Relaxed structures from a DFT study of interstitial Ta at the 30° Shockley partial in Si (Fd-3m)

They can include metastable forms and reference structures, such as a clean host or a free molecule. Learned potentials proposed many of the starting structures, and made any amorphous part.

The defect in the dipole's cell (Si576Ta, charge +2, net moment 1 μB), relaxed in r2SCAN:
577
Lattice="20.5541 -18.8822 0.9265 19.5229 18.8822 -0.7957 0 0 15.3992" pbc="T T T"
Si 11.991 9.03 -0.32
Si 27.563 9.822 -0.268
Si 16.497 5.889 -0.15
Si 25.366 6.672 -0.182
Si 25.358 9.02 -0.181
Si 14.231 9.81 -0.203
Si 14.259 12.177 -0.183
Si 16.549 3.533 -0.084
Si 23.228 3.527 -0.067
Si 23.16 5.878 -0.124
Si 18.723 6.667 -0.121
Si 18.705 9.023 -0.138
Si 20.928 9.806 -0.133
Si 20.938 12.163 -0.105
Si 23.156 12.949 -0.13
Si 16.501 12.951 -0.117
Si 23.193 15.305 -0.065
Si 21.018 2.738 -0.043
Si 16.562 15.309 -0.044
Si 18.803 16.104 -0.018
Si 12.379 -0.408 0.141
Si 18.911 -0.397 0.082
Si 14.551 0.391 0.068
Si 21.115 0.385 0.061
Si 12.422 -2.776 0.267
Si 25.756 -2.75 0.25
Si 28.087 -6.66 0.401
Si 10.289 -6.034 0.437
Si 10.285 -3.724 0.439
Si 30.327 -3.445 0.439
Si 30.322 -5.838 0.502
Si 8.051 -6.725 0.56
Si 5.876 -2.772 0.67
Si 32.597 -2.722 0.821
Si 5.952 -0.391 0.848
Si 3.788 0.409 0.941
Si 39.558 -0.411 1.066
Si 37.368 0.394 1.115
Si 4.066 2.764 1.163
Si 6.334 3.53 1.244
Si 32.831 -0.375 1.262
Si 6.378 5.895 1.319
Si 33.135 3.602 1.411
Si 33.149 5.933 1.476
Si 8.626 6.648 1.518
Si 28.64 6.711 1.484
Si 30.924 2.895 1.626
Si 28.693 9.06 1.637
Si 10.875 9.84 1.578
Si 9.186 -0.622 1.717
Si 10.949 2.697 1.68
Si 13.134 5.881 1.68
Si 26.464 5.878 1.741
Si 15.355 9.031 1.736
Si 13.172 3.518 1.762
Si 26.555 3.531 1.791
Si 19.839 5.879 1.813
Si 15.365 6.669 1.758
Si 22.056 6.664 1.804
Si 22.034 9.016 1.789
Si 17.588 9.809 1.783
Si 24.249 9.8 1.752
Si 24.252 12.149 1.776
Si 17.607 12.168 1.811
Si 19.836 12.952 1.829
Si 28.818 -0.382 1.927
Si 24.471 0.384 1.937
Si 17.678 2.744 1.864
Si 24.35 2.737 1.861
Si 19.896 3.526 1.87
Si 19.888 15.309 1.9
Si 22.113 16.106 1.883
Si 15.595 -0.398 2.042
Si 22.266 -0.404 1.977
Si 11.246 0.37 2.037
Si 17.8 0.392 2.004
Si 17.974 -16.121 2.089
Si 20.198 -15.32 2.077
Si 20.248 -12.964 2.145
Si 20.176 -3.535 2.113
Si 15.725 -2.752 2.128
Si 22.394 -2.755 2.117
Si 22.477 -12.177 2.167
Si 15.831 -12.149 2.195
Si 15.827 -9.802 2.226
Si 22.489 -9.818 2.196
Si 18.043 -9.021 2.19
Si 24.722 -9.039 2.244
Si 18.017 -6.669 2.179
Si 24.709 -6.677 2.221
Si 13.57 -5.902 2.242
Si 20.235 -5.889 2.169
Si 13.526 -3.548 2.193
Si 26.9 -3.527 2.217
Si 30.882 0.618 2.197
Si 11.393 -9.067 2.347
Si 26.941 -5.891 2.299
Si 9.169 -2.881 2.328
Si 29.127 -2.708 2.297
Si 29.2 -9.851 2.401
Si 11.376 -6.724 2.375
Si 31.449 -6.659 2.46
Si 6.938 -5.95 2.497
Si 6.96 -3.613 2.545
Si 33.698 -5.907 2.658
Si 33.746 -3.54 2.73
Si 7.256 0.366 2.697
Si 36.014 -2.776 2.813
Si 2.719 -0.407 2.859
Si 0.528 0.397 2.911
Si 36.296 -0.42 3.032
Si 34.128 0.377 3.12
Si 7.478 2.707 3.151
Si 34.212 2.762 3.287
Si 32.016 6.713 3.399
Si 9.748 3.434 3.536
Si 29.808 3.696 3.525
Si 9.752 5.826 3.477
Si 29.683 6.135 3.457
Si 11.992 9.031 3.531
Si 11.987 6.65 3.578
Si 14.229 9.814 3.648
Si 27.572 9.822 3.579
Si 14.316 2.739 3.728
Si 27.659 2.762 3.732
Si 16.491 5.885 3.7
Si 23.175 5.88 3.728
Si 18.717 6.666 3.728
Si 25.386 6.678 3.684
Si 18.704 9.023 3.711
Si 25.364 9.027 3.668
Si 20.927 9.808 3.716
Si 14.252 12.184 3.672
Si 20.944 12.165 3.742
Si 16.495 12.953 3.738
Si 23.165 12.952 3.716
Si 27.686 0.389 3.828
Si 21.024 2.74 3.803
Si 16.542 3.527 3.767
Si 23.233 3.526 3.78
Si 16.549 15.313 3.815
Si 23.215 15.31 3.779
Si 18.788 16.104 3.838
Si 18.953 -0.396 3.92
Si 25.512 -0.403 3.911
Si 14.438 0.389 3.949
Si 21.158 0.387 3.9
Si 21.28 -16.118 3.995
Si 16.898 -15.321 4.042
Si 23.521 -15.322 4.022
Si 19.056 -2.75 4.027
Si 12.225 -0.424 4.047
Si 16.939 -12.968 4.082
Si 23.578 -12.963 4.095
Si 19.154 -12.167 4.081
Si 19.149 -9.811 4.111
Si 21.374 -9.031 4.118
Si 21.351 -6.675 4.103
Si 16.904 -5.891 4.104
Si 23.577 -5.898 4.131
Si 16.847 -3.537 4.053
Si 23.522 -3.542 4.065
Si 12.415 -2.77 4.123
Si 25.743 -2.75 4.105
Si 25.82 -12.187 4.161
Si 25.844 -9.82 4.182
Si 14.715 -9.026 4.158
Si 14.691 -6.674 4.156
Si 12.507 -9.833 4.255
Si 28.084 -9.041 4.299
Si 28.09 -6.661 4.25
Si 10.243 -5.907 4.291
Si 30.329 -5.845 4.348
Si 10.225 -3.546 4.3
Si 30.342 -3.455 4.285
Si 8.044 -6.714 4.402
Si 5.917 -2.791 4.513
Si 6.133 -0.429 4.636
Si 30.917 0.526 4.633
Si 32.627 -2.742 4.652
Si 3.925 0.391 4.744
Si 33.001 -0.408 5.019
Si 39.495 -0.41 4.955
Si 37.3 0.391 5.02
Si 4.086 2.755 5.002
Si 6.348 3.52 5.077
Si 33.165 3.583 5.247
Si 6.386 5.888 5.16
Ta 30.897 5.151 5.4
Si 33.233 6.004 5.383
Si 8.631 6.646 5.363
Si 10.874 9.842 5.429
Si 10.922 2.683 5.545
Si 30.964 2.672 5.506
Si 13.125 5.871 5.533
Si 28.636 6.783 5.469
Si 28.692 9.106 5.503
Si 13.158 3.503 5.616
Si 26.537 3.542 5.648
Si 26.477 5.888 5.616
Si 15.359 6.662 5.608
Si 22.054 6.664 5.648
Si 15.354 9.025 5.583
Si 22.032 9.016 5.637
Si 17.587 9.805 5.632
Si 24.246 9.801 5.601
Si 24.247 12.149 5.63
Si 28.963 -0.368 5.686
Si 17.682 2.746 5.709
Si 24.338 2.742 5.716
Si 19.898 3.527 5.716
Si 19.838 5.881 5.658
Si 17.61 12.164 5.658
Si 19.84 12.951 5.675
Si 19.895 15.308 5.742
Si 22.123 16.107 5.723
Si 15.631 -0.397 5.846
Si 17.827 0.394 5.825
Si 24.44 0.388 5.836
Si 20.188 -15.321 5.935
Si 22.243 -0.403 5.856
Si 17.961 -16.123 5.955
Si 20.24 -12.964 6.003
Si 22.47 -12.173 6.021
Si 15.915 -12.125 6.039
Si 22.488 -9.814 6.047
Si 18.051 -9.018 6.044
Si 18.014 -6.665 6.033
Si 20.234 -5.889 6.022
Si 13.534 -3.547 6.041
Si 20.173 -3.535 5.965
Si 22.39 -2.755 5.972
Si 15.732 -2.749 5.97
Si 11.089 0.351 5.987
Si 15.823 -9.776 6.081
Si 24.722 -9.034 6.095
Si 24.714 -6.671 6.071
Si 13.58 -5.898 6.085
Si 26.949 -5.883 6.146
Si 26.912 -3.514 6.064
Si 29.151 -2.7 6.135
Si 11.391 -9.045 6.173
Si 11.381 -6.711 6.171
Si 29.201 -9.853 6.25
Si 31.445 -6.657 6.316
Si 9.143 -2.871 6.306
Si 6.933 -5.956 6.352
Si 6.943 -3.619 6.424
Si 33.69 -5.9 6.516
Si 33.732 -3.53 6.601
Si 35.996 -2.771 6.675
Si 2.78 -0.406 6.655
Si 0.586 0.397 6.72
Si 7.091 0.395 6.65
Si 36.155 -0.407 6.93
Si 9.141 -0.618 6.961
Si 33.946 0.413 7.044
Si 7.449 2.725 7.021
Si 34.164 2.772 7.182
Si 9.745 5.831 7.331
Si 9.733 3.443 7.392
Si 29.853 3.434 7.438
Si 11.983 6.651 7.428
Si 32.082 6.794 7.357
Si 11.992 9.03 7.38
Si 27.556 9.838 7.437
Si 16.496 5.89 7.548
Si 29.818 5.929 7.466
Si 25.36 6.677 7.534
Si 25.355 9.025 7.516
Si 14.231 9.81 7.496
Si 14.258 12.178 7.516
Si 27.844 0.413 7.638
Si 14.33 2.739 7.574
Si 27.635 2.758 7.568
Si 16.549 3.534 7.615
Si 23.221 3.529 7.632
Si 23.156 5.88 7.579
Si 18.722 6.668 7.577
Si 18.704 9.024 7.561
Si 20.927 9.807 7.566
Si 20.938 12.163 7.594
Si 16.501 12.951 7.583
Si 23.156 12.95 7.569
Si 23.193 15.306 7.634
Si 25.63 -0.402 7.733
Si 21.014 2.739 7.654
Si 16.562 15.309 7.657
Si 18.803 16.104 7.682
Si 21.294 -16.118 7.839
Si 12.379 -0.406 7.84
Si 18.912 -0.396 7.781
Si 14.551 0.392 7.767
Si 21.117 0.386 7.762
Si 16.868 -15.326 7.899
Si 23.533 -15.324 7.861
Si 23.584 -12.965 7.939
Si 19.139 -12.171 7.936
Si 16.842 -3.529 7.905
Si 23.529 -3.537 7.914
Si 19.05 -2.747 7.879
Si 16.916 -12.971 7.985
Si 25.826 -12.194 8.005
Si 19.147 -9.814 7.967
Si 25.845 -9.825 8.03
Si 14.721 -9.011 8.025
Si 21.373 -9.031 7.969
Si 14.689 -6.663 8.01
Si 21.354 -6.674 7.953
Si 16.9 -5.881 7.959
Si 23.582 -5.895 7.98
Si 12.423 -2.773 7.966
Si 25.756 -2.751 7.953
Si 12.498 -9.761 8.099
Si 28.084 -9.042 8.147
Si 28.087 -6.661 8.102
Si 10.287 -6.028 8.137
Si 10.284 -3.72 8.136
Si 30.329 -3.445 8.144
Si 30.322 -5.838 8.201
Si 8.046 -6.714 8.255
Si 5.876 -2.772 8.37
Si 32.599 -2.721 8.525
Si 5.952 -0.391 8.548
Si 3.788 0.409 8.639
Si 39.554 -0.41 8.764
Si 37.362 0.393 8.817
Si 4.066 2.763 8.862
Si 6.334 3.53 8.943
Si 32.821 -0.38 8.984
Si 6.378 5.894 9.018
Si 33.129 3.601 9.147
Si 33.154 5.932 9.227
Si 8.626 6.648 9.217
Si 28.691 9.078 9.326
Si 10.875 9.84 9.277
Si 9.186 -0.621 9.416
Si 10.949 2.697 9.38
Si 30.934 2.866 9.403
Si 13.134 5.881 9.379
Si 26.469 5.884 9.443
Si 28.653 6.737 9.353
Si 15.355 9.031 9.435
Si 13.173 3.518 9.461
Si 26.534 3.536 9.502
Si 19.835 5.88 9.512
Si 15.365 6.669 9.458
Si 22.05 6.666 9.505
Si 22.033 9.017 9.488
Si 17.588 9.809 9.483
Si 24.248 9.803 9.452
Si 17.607 12.168 9.511
Si 24.252 12.151 9.476
Si 19.836 12.952 9.528
Si 28.83 -0.381 9.644
Si 24.474 0.385 9.641
Si 17.676 2.745 9.563
Si 24.337 2.738 9.557
Si 19.893 3.527 9.569
Si 19.888 15.309 9.6
Si 22.113 16.106 9.583
Si 15.595 -0.396 9.742
Si 22.268 -0.403 9.677
Si 11.246 0.371 9.737
Si 17.8 0.393 9.704
Si 17.97 -16.122 9.798
Si 20.194 -15.321 9.776
Si 20.177 -3.534 9.813
Si 22.395 -2.755 9.818
Si 15.726 -2.749 9.829
Si 20.243 -12.965 9.852
Si 22.473 -12.178 9.866
Si 15.832 -12.149 9.917
Si 15.827 -9.801 9.936
Si 22.488 -9.819 9.897
Si 18.044 -9.021 9.895
Si 24.72 -9.041 9.943
Si 18.018 -6.668 9.881
Si 24.708 -6.679 9.922
Si 13.573 -5.896 9.946
Si 20.235 -5.888 9.87
Si 13.528 -3.544 9.893
Si 26.9 -3.529 9.919
Si 26.94 -5.892 10
Si 9.169 -2.881 10.029
Si 29.125 -2.708 10
Si 30.893 0.6 9.975
Si 29.2 -9.852 10.101
Si 11.39 -9.046 10.062
Si 11.376 -6.709 10.075
Si 31.45 -6.659 10.16
Si 6.938 -5.951 10.2
Si 6.96 -3.613 10.246
Si 33.699 -5.907 10.358
Si 33.747 -3.543 10.433
Si 7.255 0.366 10.397
Si 36.015 -2.778 10.514
Si 2.719 -0.407 10.558
Si 0.528 0.397 10.609
Si 36.296 -0.424 10.736
Si 34.132 0.376 10.829
Si 7.478 2.707 10.851
Si 34.216 2.755 11.017
Si 32.032 6.726 11.147
Si 9.748 3.434 11.236
Si 9.752 5.826 11.177
Si 29.801 6.015 11.246
Si 11.991 9.031 11.231
Si 29.787 3.71 11.265
Si 11.987 6.65 11.277
Si 14.229 9.814 11.349
Si 27.576 9.815 11.286
Si 14.316 2.739 11.428
Si 27.65 2.761 11.421
Si 16.49 5.885 11.4
Si 23.171 5.879 11.425
Si 18.715 6.666 11.428
Si 25.379 6.678 11.382
Si 18.704 9.023 11.411
Si 25.363 9.027 11.366
Si 20.928 9.808 11.416
Si 14.253 12.183 11.372
Si 20.944 12.165 11.442
Si 16.495 12.952 11.439
Si 23.165 12.952 11.417
Si 27.691 0.394 11.539
Si 21.02 2.74 11.503
Si 16.543 3.527 11.468
Si 23.227 3.526 11.48
Si 16.55 15.31 11.514
Si 23.215 15.309 11.479
Si 18.79 16.104 11.538
Si 18.953 -0.395 11.619
Si 25.519 -0.404 11.613
Si 14.438 0.389 11.649
Si 21.157 0.388 11.599
Si 21.28 -16.118 11.694
Si 16.894 -15.315 11.747
Si 23.521 -15.322 11.72
Si 19.057 -2.748 11.727
Si 12.225 -0.424 11.747
Si 16.931 -12.959 11.817
Si 23.577 -12.963 11.794
Si 19.146 -12.169 11.786
Si 19.15 -9.813 11.815
Si 21.373 -9.031 11.818
Si 21.351 -6.676 11.803
Si 16.906 -5.887 11.806
Si 23.577 -5.899 11.831
Si 16.849 -3.535 11.753
Si 23.523 -3.543 11.765
Si 12.415 -2.77 11.824
Si 25.742 -2.75 11.805
Si 25.819 -12.188 11.86
Si 12.516 -9.826 11.949
Si 25.843 -9.821 11.882
Si 14.719 -9.02 11.869
Si 14.696 -6.672 11.857
Si 28.084 -9.041 11.998
Si 28.091 -6.662 11.95
Si 10.243 -5.906 11.997
Si 30.33 -5.843 12.047
Si 10.225 -3.546 12.002
Si 30.344 -3.455 11.986
Si 8.046 -6.72 12.105
Si 5.918 -2.793 12.215
Si 6.133 -0.43 12.336
Si 32.629 -2.741 12.353
Si 3.925 0.391 12.443
Si 30.938 0.597 12.427
Si 32.992 -0.413 12.724
Si 39.499 -0.411 12.654
Si 37.308 0.393 12.718
Si 4.085 2.755 12.701
Si 6.347 3.52 12.776
Si 6.386 5.888 12.859
Si 33.139 3.611 12.952
Si 33.153 5.947 13.036
Si 30.944 2.85 13.077
Si 8.631 6.647 13.062
Si 10.874 9.842 13.128
Si 10.921 2.682 13.245
Si 13.124 5.87 13.233
Si 28.684 6.732 13.185
Si 28.691 9.066 13.203
Si 13.157 3.503 13.316
Si 26.534 3.543 13.34
Si 26.494 5.894 13.296
Si 15.358 6.661 13.309
Si 22.053 6.664 13.347
Si 15.354 9.024 13.283
Si 22.034 9.016 13.337
Si 17.588 9.804 13.332
Si 24.249 9.799 13.301
Si 24.248 12.147 13.331
Si 28.983 -0.367 13.389
Si 17.682 2.746 13.41
Si 24.338 2.741 13.412
Si 19.899 3.527 13.418
Si 19.838 5.88 13.359
Si 17.611 12.163 13.358
Si 19.84 12.951 13.375
Si 19.896 15.308 13.442
Si 22.123 16.106 13.423
Si 15.63 -0.398 13.546
Si 17.826 0.394 13.524
Si 24.437 0.388 13.531
Si 20.191 -15.319 13.634
Si 22.241 -0.404 13.555
Si 17.966 -16.12 13.654
Si 20.243 -12.962 13.704
Si 15.835 -12.15 13.75
Si 22.471 -12.173 13.72
Si 22.489 -9.814 13.747
Si 18.044 -9.021 13.744
Si 18.016 -6.669 13.733
Si 20.233 -5.889 13.722
Si 13.534 -3.55 13.741
Si 20.174 -3.536 13.665
Si 15.731 -2.751 13.67
Si 22.39 -2.756 13.671
Si 11.088 0.35 13.687
Si 15.83 -9.803 13.781
Si 24.722 -9.034 13.795
Si 24.714 -6.672 13.771
Si 13.578 -5.902 13.786
Si 26.949 -5.882 13.845
Si 26.915 -3.515 13.762
Si 29.151 -2.697 13.832
Si 29.201 -9.853 13.95
Si 11.39 -9.061 13.875
Si 11.381 -6.724 13.874
Si 31.445 -6.657 14.014
Si 9.143 -2.872 14.008
Si 6.935 -5.963 14.055
Si 6.944 -3.623 14.126
Si 33.691 -5.901 14.217
Si 33.734 -3.532 14.297
Si 35.997 -2.77 14.373
Si 2.781 -0.407 14.355
Si 0.589 0.397 14.419
Si 7.091 0.395 14.35
Si 36.167 -0.408 14.628
Si 9.141 -0.619 14.661
Si 33.963 0.414 14.728
Si 7.449 2.725 14.721
Si 34.178 2.774 14.85
Si 9.744 5.831 15.03
Si 29.852 5.89 15.031
Si 32.04 6.724 14.975
Si 9.732 3.443 15.092
Si 29.843 3.538 15.062
Si 11.982 6.651 15.128
Si 27.837 0.412 15.32
Si 14.329 2.738 15.274
Si 27.656 2.758 15.254
Si 25.626 -0.401 15.428
Si 21.296 -16.118 15.537
Si 16.874 -15.318 15.595
Si 23.534 -15.324 15.561
Si 23.585 -12.965 15.638
Si 19.139 -12.171 15.635
Si 16.84 -3.534 15.604
Si 23.529 -3.537 15.612
Si 19.048 -2.75 15.578
Si 16.918 -12.962 15.658
Si 25.827 -12.193 15.705
Si 19.15 -9.815 15.663
Si 25.846 -9.824 15.729
Si 14.713 -9.026 15.713
Si 21.374 -9.03 15.668
Si 14.685 -6.677 15.708
Si 21.355 -6.674 15.652
Si 16.895 -5.887 15.656
Si 23.582 -5.894 15.679
Si 12.501 -9.814 15.794
Si 28.084 -9.041 15.847
